Relaxed crystal structures

Cs2Pt(IO3)6 (R-3), relaxed in r2SCAN:
{"group": "R-3", "cell": {"a": 11.682, "c": 11.726}, "sites": [["Cs", "6c", 0, 0, 0.3377], ["Pt", "3a", 0, 0, 0], ["I", "18f", 0.0278, 0.4168, 0.7726], ["O", "18f", 0.0383, 0.5701, 0.3626], ["O", "18f", 0.0555, 0.5306, 0.1302], ["O", "18f", 0.0771, 0.9211, 0.105]]}

K2Pt(IO3)6 (R-3), relaxed in r2SCAN:
{"group": "R-3", "cell": {"a": 11.24, "c": 11.407}, "sites": [["K", "6c", 0, 0, 0.3246], ["Pt", "3a", 0, 0, 0], ["I", "18f", 0.0182, 0.4092, 0.7749], ["O", "18f", 0.0536, 0.5717, 0.3607], ["O", "18f", 0.0672, 0.5399, 0.1191], ["O", "18f", 0.0745, 0.9122, 0.1079]]}

Rb2Pd(IO3)6 (R-3), relaxed in r2SCAN:
{"group": "R-3", "cell": {"a": 11.429, "c": 11.483}, "sites": [["Rb", "6c", 0, 0, 0.3318], ["Pd", "3a", 0, 0, 0], ["I", "18f", 0.0234, 0.4139, 0.7735], ["O", "18f", 0.0476, 0.5711, 0.3624], ["O", "18f", 0.0617, 0.5348, 0.124], ["O", "18f", 0.0742, 0.9144, 0.1056]]}

Rb2Pd(BrO3)6 (R-3), relaxed in r2SCAN:
{"group": "R-3", "cell": {"a": 11.447, "c": 11.429}, "sites": [["Rb", "6c", 0, 0, 0.334], ["Pd", "3a", 0, 0, 0], ["Br", "18f", 0.0285, 0.4372, 0.7685], ["O", "18f", 0.0416, 0.5556, 0.3538], ["O", "18f", 0.0492, 0.5356, 0.1246], ["O", "18f", 0.0664, 0.9089, 0.1086]]}

Cs2Pd(BrO3)6 (R-3), relaxed in r2SCAN:
{"group": "R-3", "cell": {"a": 11.691, "c": 11.772}, "sites": [["Cs", "6c", 0, 0, 0.3379], ["Pd", "3a", 0, 0, 0], ["Br", "18f", 0.0347, 0.4417, 0.7667], ["O", "18f", 0.0331, 0.5548, 0.3536], ["O", "18f", 0.0422, 0.5294, 0.1317], ["O", "18f", 0.0656, 0.9113, 0.1053]]}

Cs2Pt(BrO3)6 (R-3), relaxed in r2SCAN:
{"group": "R-3", "cell": {"a": 11.695, "c": 11.805}, "sites": [["Cs", "6c", 0, 0, 0.3385], ["Pt", "3a", 0, 0, 0], ["Br", "18f", 0.0343, 0.4417, 0.7673], ["O", "18f", 0.0331, 0.5543, 0.3528], ["O", "18f", 0.0426, 0.5301, 0.1313], ["O", "18f", 0.0644, 0.9104, 0.106]]}

Rb2Pt(IO3)6 (R-3), relaxed in r2SCAN:
{"group": "R-3", "cell": {"a": 11.43, "c": 11.498}, "sites": [["Rb", "6c", 0, 0, 0.3327], ["Pt", "3a", 0, 0, 0], ["I", "18f", 0.0226, 0.4125, 0.7743], ["O", "18f", 0.0467, 0.571, 0.3617], ["O", "18f", 0.0624, 0.5361, 0.1235], ["O", "18f", 0.0758, 0.9163, 0.1072]]}

Rb2Pt(BrO3)6 (R-3), relaxed in r2SCAN:
{"group": "R-3", "cell": {"a": 11.451, "c": 11.45}, "sites": [["Rb", "6c", 0, 0, 0.3348], ["Pt", "3a", 0, 0, 0], ["Br", "18f", 0.0281, 0.4369, 0.7691], ["O", "18f", 0.0414, 0.5554, 0.3532], ["O", "18f", 0.0498, 0.5364, 0.1242], ["O", "18f", 0.0656, 0.9084, 0.1095]]}

Cs2Pd(IO3)6 (R-3), relaxed in r2SCAN:
{"group": "R-3", "cell": {"a": 11.68, "c": 11.708}, "sites": [["Cs", "6c", 0, 0, 0.3371], ["Pd", "3a", 0, 0, 0], ["I", "18f", 0.0286, 0.4183, 0.7719], ["O", "18f", 0.0393, 0.5703, 0.3631], ["O", "18f", 0.0548, 0.5293, 0.1305], ["O", "18f", 0.0755, 0.9191, 0.1035]]}
